Relaxed structures: Pnnm RuAs2(010) on Pn-3m Cu2O(111)

2 cells of RuAs2(010) on 1 of Cu2O(111), with [101] along [10-1]; the film is strained by +0.2% and −4.3% in the plane and +1.2% along its normal. The learned potential PET-MAD placed the film on the substrate, for up to three pairs of terminations. DFT then relaxed up to 6 Å on each side of the interface, with the rest of the substrate held and the rest of the film rigid, and the same atoms of each slab alone.

The interface (32 As, 36 Cu, 18 O and 16 Ru atoms), relaxed in r2SCAN+rVV10:
102
Lattice="5.996 0 0 -2.998 5.1927 0 0 0 60.48" pbc="T T F"
O 2.999 1.243 7.448
Cu 1.519 0.443 8.102
Cu 4.487 0.474 8.118
Cu 2.973 2.923 8.114
Cu 0.066 2.376 8.331
O 2.997 4.707 8.604
O -0.016 3.453 9.893
Cu 3.002 4.97 10.443
Cu -0.008 5.177 10.472
Cu -1.496 2.603 10.559
Cu 1.473 2.617 10.566
O 2.985 1.713 11.079
O 0 0 12.277
Cu 0 1.731 12.889
Cu 2.998 1.731 12.889
Cu -1.499 4.327 12.889
Cu 1.499 4.327 12.889
O 0 3.462 13.501
O 2.998 1.731 14.725
Cu 1.499 0.865 15.337
Cu 4.497 0.865 15.337
Cu 0 3.462 15.337
Cu 2.998 3.462 15.337
O 0 0 15.949
O 0 3.462 17.173
Cu 0 0 17.785
Cu 2.998 0 17.785
Cu -1.499 2.596 17.785
Cu 1.499 2.596 17.785
O 2.998 1.731 18.397
O 0 0 19.621
Cu 0 1.731 20.233
Cu 2.998 1.731 20.233
Cu -1.499 4.327 20.233
Cu 1.499 4.327 20.233
O 0 3.462 20.845
O 2.998 1.731 22.069
Cu 1.499 0.865 22.681
Cu 4.497 0.865 22.681
Cu 0 3.462 22.681
Cu 2.998 3.462 22.681
O 0 0 23.243
O -0.003 3.467 24.519
Cu 0.016 0.011 25.06
Cu 3.002 0.008 25.144
Cu 1.501 2.605 25.143
Cu 4.486 2.595 25.131
O 2.994 1.736 25.764
O 0.002 0.001 26.864
Cu 0.097 1.738 27.49
Cu 1.417 4.293 27.489
Cu -1.444 4.404 27.488
Cu 2.822 1.602 27.696
O -0.073 3.417 28.215
As 4.308 0.863 29.434
As 2.903 3.297 29.421
Ru 0.606 0.349 30.281
Ru -0.807 2.995 30.353
As 1.397 2.506 31.14
As -0.132 5.147 31.146
As 4.431 2.558 32.542
As 2.904 5.138 32.51
Ru 3.672 0.393 33.395
Ru 2.177 2.985 33.394
As 1.432 0.827 34.232
As -0.061 3.426 34.251
As 4.429 0.832 35.667
As 2.93 3.428 35.667
Ru 0.679 0.388 36.526
Ru -0.82 2.984 36.526
As 1.429 2.548 37.374
As -0.07 5.145 37.374
As 4.422 2.55 38.808
As 2.923 5.146 38.808
Ru 3.677 0.388 39.659
Ru 2.178 2.984 39.659
As 1.43 0.827 40.515
As -0.069 3.424 40.515
As 4.429 0.832 41.938
As 2.93 3.428 41.938
Ru 0.679 0.388 42.796
Ru -0.82 2.984 42.796
As 1.429 2.548 43.644
As -0.07 5.145 43.644
As 4.422 2.55 45.078
As 2.923 5.146 45.078
Ru 3.677 0.388 45.929
Ru 2.178 2.984 45.929
As 1.43 0.827 46.786
As -0.069 3.424 46.786
As 4.438 0.828 48.197
As 2.939 3.425 48.197
Ru 0.672 0.383 49.051
Ru -0.827 2.979 49.051
As 1.417 2.545 49.901
As -0.082 5.141 49.901
As 4.401 2.538 51.34
As 2.902 5.134 51.34
Ru 3.624 0.357 52.087
Ru 2.125 2.954 52.087
As 1.389 0.799 53.097
As -0.11 3.395 53.097

The strained slab of Pnnm RuAs2(010) alone (32 As and 16 Ru atoms), relaxed in r2SCAN+rVV10:
48
Lattice="5.996 0 0 -2.998 5.1927 0 0 0 38.4" pbc="T T F"
As 4.397 0.811 7.288
As 2.899 3.407 7.288
Ru 0.621 0.361 8.342
Ru -0.878 2.958 8.342
As 1.421 2.554 9.057
As -0.078 5.151 9.057
As 4.425 2.558 10.512
As 2.926 5.154 10.512
Ru 3.684 0.399 11.364
Ru 2.185 2.995 11.364
As 1.452 0.841 12.216
As -0.047 3.437 12.216
As 4.432 0.837 13.639
As 2.933 3.433 13.639
Ru 0.682 0.393 14.498
Ru -0.817 2.99 14.498
As 1.433 2.554 15.346
As -0.066 5.15 15.346
As 4.426 2.555 16.78
As 2.927 5.152 16.78
Ru 3.681 0.393 17.631
Ru 2.182 2.99 17.631
As 1.433 0.833 18.487
As -0.066 3.429 18.487
As 4.432 0.837 19.91
As 2.933 3.433 19.91
Ru 0.682 0.393 20.768
Ru -0.817 2.99 20.768
As 1.433 2.554 21.616
As -0.066 5.15 21.616
As 4.426 2.555 23.05
As 2.927 5.152 23.05
Ru 3.681 0.393 23.901
Ru 2.182 2.99 23.901
As 1.433 0.833 24.758
As -0.066 3.429 24.758
As 4.441 0.834 26.169
As 2.942 3.43 26.169
Ru 0.675 0.388 27.023
Ru -0.824 2.984 27.023
As 1.421 2.55 27.874
As -0.078 5.147 27.874
As 4.404 2.543 29.312
As 2.905 5.139 29.312
Ru 3.628 0.362 30.059
Ru 2.129 2.959 30.059
As 1.392 0.804 31.069
As -0.107 3.4 31.069
